Relaxed structures from a DFT study of Zn on Si's site next to Zn on Si's site in Si (Fd-3m)

They can include metastable forms, forms that only their symmetry keeps from distorting, and reference structures, such as a clean host or a free molecule. Many lattices were held, and may come from another functional. Learned potentials proposed many of the starting structures, and made any amorphous part.

A supercell with the defect (214 Si and 2 Zn atoms, net moment 2 μB), relaxed in HSE06:
216
Lattice="16.3327 0 0 0 0 16.3327 0 -16.3327 0" pbc="T T T"
Si 0.649 -15.668 0.663
Si 6.108 -15.663 0.669
Si 11.563 -15.65 0.682
Si 3.392 -12.948 0.67
Si 8.838 -12.934 0.678
Si 14.288 -12.926 0.682
Si 0.68 -10.212 0.681
Si 6.121 -10.216 0.68
Si 11.566 -10.209 0.682
Si 3.404 -7.491 0.681
Si 8.846 -7.49 0.682
Si 14.289 -7.507 0.701
Si 0.682 -4.798 0.709
Si 6.128 -4.766 0.682
Si 11.547 -4.767 0.702
Si 3.386 -2.072 0.662
Si 8.842 -2.041 0.681
Si 14.256 -2.04 0.71
Si 4.758 -14.298 2.035
Si 10.2 -14.29 2.043
Si 15.646 -14.29 2.042
Si 2.041 -11.577 2.036
Si 7.483 -11.572 2.043
Si 12.927 -11.566 2.045
Si 4.764 -8.853 2.043
Si 10.21 -8.847 2.045
Si 7.488 -6.127 2.046
Si 12.932 -6.124 2.044
Si 4.764 -3.408 2.042
Si 15.652 -3.403 2.041
Si 2.028 -0.695 2.019
Si 7.476 -0.681 2.036
Si 15.655 -8.86 2.054
Si 2.047 -6.148 2.066
Si 10.194 -3.399 2.055
Si 12.907 -0.675 2.066
Si 3.391 -15.662 3.385
Si 8.838 -15.654 3.398
Si 14.288 -15.651 3.406
Si 0.679 -12.932 3.401
Si 6.12 -12.935 3.399
Si 11.565 -12.931 3.401
Si 3.402 -10.216 3.399
Si 8.845 -10.21 3.402
Si 14.287 -10.21 3.41
Si 0.678 -7.5 3.417
Si 6.124 -7.49 3.402
Si 11.57 -7.486 3.408
Si 3.405 -4.767 3.405
Si 8.844 -4.768 3.412
Si 14.292 -4.763 3.405
Si 0.678 -2.044 3.401
Si 6.123 -2.044 3.4
Si 11.555 -2.043 3.417
Si 2.041 -14.297 4.757
Si 7.483 -14.29 4.761
Si 12.927 -14.287 4.766
Si 4.764 -11.572 4.762
Si 10.208 -11.568 4.765
Si 15.652 -11.567 4.764
Si 2.046 -8.857 4.767
Si 7.488 -8.847 4.766
Si 12.933 -8.842 4.771
Si 4.768 -6.128 4.765
Si 10.213 -6.123 4.771
Si 15.653 -6.125 4.766
Si 2.041 -3.404 4.763
Si 7.487 -3.402 4.764
Si 12.93 -3.401 4.767
Si 4.757 -0.681 4.754
Si 10.198 -0.675 4.767
Si 15.651 -0.681 4.764
Si 0.68 -15.652 6.122
Si 6.119 -15.653 6.118
Si 11.565 -15.65 6.122
Si 3.401 -12.935 6.119
Si 8.845 -12.93 6.123
Si 14.286 -12.921 6.121
Si 0.682 -10.209 6.125
Si 6.125 -10.21 6.123
Si 11.567 -10.205 6.126
Si 3.406 -7.491 6.122
Si 8.85 -7.486 6.127
Si 14.292 -7.479 6.133
Si 0.681 -4.763 6.125
Si 6.135 -4.769 6.121
Si 11.576 -4.762 6.133
Si 3.402 -2.041 6.121
Si 8.847 -2.042 6.125
Si 14.291 -2.04 6.125
Si 4.763 -14.291 7.481
Si 10.209 -14.288 7.486
Si 15.655 -14.277 7.471
Si 2.046 -11.567 7.477
Si 7.487 -11.567 7.486
Si 12.932 -11.559 7.489
Si 4.768 -8.847 7.486
Si 10.213 -8.841 7.491
Si 15.655 -8.844 7.488
Si 2.045 -6.126 7.481
Si 7.495 -6.123 7.49
Si 12.94 -6.114 7.503
Si 4.779 -3.399 7.471
Si 10.21 -3.401 7.487
Si 15.654 -3.4 7.487
Si 2.041 -0.68 7.484
Si 7.488 -0.677 7.476
Si 12.928 -0.677 7.483
Si 3.402 -15.653 8.844
Si 8.844 -15.65 8.842
Si 14.286 -15.629 8.822
Si 0.678 -12.916 8.834
Si 6.123 -12.931 8.843
Si 11.569 -12.922 8.845
Si 3.406 -10.211 8.842
Si 8.849 -10.205 8.845
Si 0.686 -7.486 8.847
Si 6.132 -7.487 8.846
Si 3.427 -4.769 8.821
Si 0.681 -2.041 8.847
Si 6.139 -2.044 8.835
Si 11.569 -2.037 8.846
Si 14.292 -10.198 8.853
Si 11.575 -7.478 8.854
Si 8.858 -4.765 8.853
Si 14.304 -4.75 8.869
Si 2.044 -14.269 10.187
Si 7.486 -14.288 10.206
Si 12.93 -14.286 10.207
Si 4.767 -11.569 10.206
Si 10.212 -11.56 10.21
Si 15.653 -11.565 10.207
Si 2.045 -8.852 10.206
Si 7.494 -8.843 10.209
Si 12.94 -8.829 10.219
Si 4.77 -6.126 10.207
Si 10.226 -6.114 10.219
Si 15.681 -6.108 10.226
Si 2.077 -3.404 10.178
Si 7.491 -3.403 10.207
Si 12.947 -3.372 10.226
Si 4.785 -0.678 10.187
Si 10.205 -0.679 10.206
Si 15.651 -0.646 10.179
Si 0.677 -15.626 11.535
Si 3.43 -2.047 11.535
Si 6.126 -15.652 11.566
Si 11.543 -15.627 11.563
Si 3.403 -12.929 11.565
Si 8.841 -12.919 11.564
Si 14.29 -12.925 11.568
Si 0.681 -10.208 11.57
Si 6.134 -10.212 11.563
Si 11.575 -10.198 11.57
Si 3.428 -7.513 11.564
Si 8.858 -7.48 11.568
Si 14.304 -7.464 11.584
Si 0.788 -4.786 11.551
Si 6.13 -4.765 11.568
Si 11.591 -4.751 11.583
Si 8.847 -2.041 11.57
Si 14.269 -1.935 11.552
Zn 15.527 -3.529 12.794
Si 2.056 -0.669 12.827
Si 4.763 -14.292 12.925
Si 10.191 -14.275 12.933
Si 15.65 -14.288 12.927
Si 2.041 -11.57 12.929
Si 7.485 -11.568 12.932
Si 12.929 -11.563 12.931
Si 4.78 -8.863 12.934
Si 10.211 -8.844 12.932
Si 15.655 -8.845 12.933
Si 2.08 -6.158 12.932
Si 7.492 -6.126 12.929
Si 4.767 -3.406 12.928
Si 10.209 -3.401 12.932
Si 7.485 -0.681 12.929
Si 12.897 -0.642 12.933
Si 12.95 -6.106 12.962
Si 3.383 -15.672 14.259
Si 8.842 -15.651 14.291
Si 14.252 -15.619 14.288
Si 0.678 -12.931 14.288
Si 6.122 -12.933 14.289
Si 11.554 -12.913 14.289
Si 3.403 -10.213 14.291
Si 8.848 -10.208 14.29
Si 14.292 -10.206 14.292
Si 0.683 -7.489 14.293
Si 6.142 -7.5 14.289
Si 11.57 -7.486 14.296
Si 3.436 -4.803 14.288
Si 8.847 -4.763 14.292
Si 6.123 -2.044 14.289
Si 11.565 -2.039 14.293
Si 14.278 -4.777 14.394
Zn 0.806 -1.917 14.426
Si 2.028 -14.312 15.637
Si 4.742 -0.694 15.638
Si 7.476 -14.297 15.652
Si 12.905 -14.265 15.658
Si 4.757 -11.58 15.652
Si 10.198 -11.564 15.657
Si 15.651 -11.568 15.651
Si 2.042 -8.851 15.654
Si 7.491 -8.857 15.657
Si 12.93 -8.848 15.655
Si 15.656 -6.152 15.686
Si 4.79 -6.15 15.658
Si 10.206 -6.125 15.654
Si 2.065 -3.51 15.668
Si 7.485 -3.403 15.651
Si 12.902 -3.398 15.687
Si 10.203 -0.679 15.654
Si 15.545 -0.658 15.668

A supercell with the defect (214 Si and 2 Zn atoms), relaxed in HSE06:
216
Lattice="16.3327 0 0 0 0 16.3327 0 -16.3327 0" pbc="T T T"
Si 0.66 -15.68 0.659
Si 6.104 -15.665 0.665
Si 11.568 -15.659 0.677
Si 3.39 -12.95 0.665
Si 8.837 -12.94 0.676
Si 14.292 -12.933 0.678
Si 0.677 -10.211 0.68
Si 6.116 -10.217 0.676
Si 11.562 -10.217 0.683
Si 3.396 -7.487 0.677
Si 8.837 -7.493 0.683
Si 14.279 -7.524 0.717
Si 0.659 -4.812 0.722
Si 6.122 -4.763 0.678
Si 11.532 -4.776 0.717
Si 3.375 -2.063 0.659
Si 14.244 -2.063 0.721
Si 8.843 -2.045 0.68
Si 4.758 -14.297 2.032
Si 10.203 -14.295 2.039
Si 15.648 -14.297 2.039
Si 2.041 -11.578 2.031
Si 7.482 -11.573 2.041
Si 12.927 -11.575 2.045
Si 4.76 -8.852 2.039
Si 10.204 -8.851 2.046
Si 7.48 -6.128 2.045
Si 4.757 -3.406 2.039
Si 2.032 -0.691 2.033
Si 7.476 -0.681 2.031
Si 15.648 -8.872 2.063
Si 2.041 -6.152 2.072
Si 12.92 -6.135 2.054
Si 10.183 -3.406 2.063
Si 15.642 -3.413 2.061
Si 12.903 -0.681 2.071
Si 3.397 -15.658 3.39
Si 8.84 -15.656 3.394
Si 14.288 -15.654 3.404
Si 0.681 -12.934 3.396
Si 6.12 -12.935 3.395
Si 11.565 -12.936 3.399
Si 3.399 -10.214 3.395
Si 8.843 -10.212 3.402
Si 14.285 -10.221 3.414
Si 0.674 -7.505 3.419
Si 6.12 -7.49 3.4
Si 11.562 -7.493 3.413
Si 3.401 -4.767 3.404
Si 8.833 -4.77 3.414
Si 14.282 -4.773 3.415
Si 0.677 -2.046 3.405
Si 6.122 -2.042 3.396
Si 11.55 -2.048 3.418
Si 2.044 -14.291 4.756
Si 7.486 -14.29 4.758
Si 12.928 -14.288 4.767
Si 4.765 -11.569 4.758
Si 10.208 -11.57 4.766
Si 15.652 -11.572 4.765
Si 2.045 -8.856 4.767
Si 12.929 -8.85 4.772
Si 7.485 -8.847 4.766
Si 4.767 -6.126 4.767
Si 10.205 -6.127 4.772
Si 15.65 -6.131 4.771
Si 2.042 -3.403 4.765
Si 7.483 -3.403 4.766
Si 12.923 -3.405 4.771
Si 4.764 -0.678 4.755
Si 10.199 -0.677 4.767
Si 15.652 -0.68 4.765
Si 6.127 -15.65 6.116
Si 11.566 -15.651 6.121
Si 0.682 -15.646 6.117
Si 3.404 -12.927 6.116
Si 8.847 -12.93 6.122
Si 14.288 -12.921 6.121
Si 0.681 -10.205 6.123
Si 6.125 -10.208 6.122
Si 11.567 -10.208 6.13
Si 3.404 -7.489 6.122
Si 8.846 -7.487 6.13
Si 14.288 -7.486 6.133
Si 0.68 -4.764 6.123
Si 6.134 -4.767 6.122
Si 11.568 -4.766 6.133
Si 3.408 -2.039 6.117
Si 8.85 -2.041 6.123
Si 14.29 -2.041 6.123
Si 4.77 -14.285 7.476
Si 10.213 -14.287 7.488
Si 15.658 -14.272 7.47
Si 2.047 -11.556 7.474
Si 7.489 -11.565 7.486
Si 12.934 -11.562 7.494
Si 4.768 -8.842 7.489
Si 10.212 -8.842 7.494
Si 15.652 -8.844 7.492
Si 2.044 -6.123 7.484
Si 7.493 -6.121 7.494
Si 12.935 -6.12 7.498
Si 4.783 -3.396 7.47
Si 10.211 -3.403 7.491
Si 15.656 -3.399 7.484
Si 2.051 -0.671 7.474
Si 7.499 -0.675 7.474
Si 12.931 -0.677 7.484
Si 3.412 -15.642 8.834
Si 8.853 -15.649 8.844
Si 14.291 -15.625 8.817
Si 0.684 -12.905 8.825
Si 6.128 -12.926 8.842
Si 11.572 -12.925 8.849
Si 3.406 -10.203 8.843
Si 8.85 -10.204 8.847
Si 0.684 -7.48 8.85
Si 6.129 -7.483 8.849
Si 3.43 -4.763 8.817
Si 0.69 -2.031 8.827
Si 6.15 -2.038 8.826
Si 11.575 -2.038 8.849
Si 14.292 -10.199 8.858
Si 11.575 -7.48 8.856
Si 8.857 -4.763 8.858
Si 14.301 -4.753 8.855
Si 2.053 -14.253 10.171
Si 7.494 -14.284 10.205
Si 12.936 -14.291 10.211
Si 4.77 -11.56 10.205
Si 10.217 -11.56 10.212
Si 15.655 -11.566 10.208
Si 2.04 -8.845 10.211
Si 7.495 -8.838 10.212
Si 12.942 -8.826 10.223
Si 4.765 -6.118 10.211
Si 10.229 -6.112 10.224
Si 15.672 -6.097 10.229
Si 2.089 -3.381 10.167
Si 7.489 -3.399 10.208
Si 12.958 -3.381 10.229
Si 4.801 -0.669 10.172
Si 10.21 -0.682 10.21
Si 15.673 -0.632 10.166
Si 0.706 -15.607 11.514
Si 0.777 -4.74 11.52
Si 3.448 -2.016 11.515
Si 14.316 -1.945 11.521
Si 6.134 -15.644 11.56
Si 11.565 -15.647 11.567
Si 3.411 -12.92 11.56
Si 8.852 -12.922 11.565
Si 14.297 -12.93 11.572
Si 0.679 -10.206 11.572
Si 6.133 -10.203 11.564
Si 11.576 -10.197 11.573
Si 3.407 -7.489 11.567
Si 8.858 -7.478 11.573
Si 14.298 -7.457 11.593
Si 6.124 -4.758 11.572
Si 11.598 -4.756 11.593
Si 8.849 -2.043 11.572
Zn 15.477 -3.576 12.847
Si 2.068 -0.653 12.814
Si 4.774 -14.281 12.921
Si 10.204 -14.288 12.935
Si 15.666 -14.299 12.922
Si 2.042 -11.571 12.926
Si 7.488 -11.566 12.932
Si 12.933 -11.567 12.931
Si 4.767 -8.851 12.935
Si 10.205 -8.85 12.937
Si 15.652 -8.843 12.934
Si 2.044 -6.124 12.939
Si 7.488 -6.121 12.931
Si 4.755 -3.389 12.922
Si 10.212 -3.403 12.934
Si 7.484 -0.68 12.926
Si 12.931 -0.678 12.939
Si 12.935 -6.12 12.986
Si 3.398 -15.657 14.236
Si 8.844 -15.656 14.291
Si 14.288 -15.653 14.283
Si 0.681 -12.934 14.287
Si 6.128 -12.927 14.284
Si 11.566 -12.927 14.287
Si 3.399 -10.21 14.29
Si 8.845 -10.211 14.289
Si 14.29 -10.207 14.295
Si 0.667 -7.478 14.299
Si 6.128 -7.488 14.287
Si 11.558 -7.497 14.3
Si 3.402 -4.767 14.283
Si 8.848 -4.764 14.295
Si 11.577 -2.055 14.299
Si 6.121 -2.041 14.287
Si 14.265 -4.792 14.407
Zn 0.852 -1.872 14.369
Si 2.034 -14.32 15.628
Si 7.475 -14.299 15.648
Si 4.756 -11.58 15.648
Si 15.653 -11.572 15.649
Si 2.036 -8.847 15.65
Si 7.483 -3.402 15.649
Si 4.734 -0.688 15.628
Si 10.208 -0.686 15.65
Si 12.925 -14.288 15.654
Si 10.199 -11.574 15.656
Si 7.48 -8.856 15.656
Si 12.922 -8.856 15.661
Si 15.627 -6.171 15.707
Si 4.767 -6.129 15.654
Si 10.198 -6.133 15.661
Si 2.016 -3.499 15.7
Si 12.885 -3.428 15.706
Si 15.556 -0.705 15.7
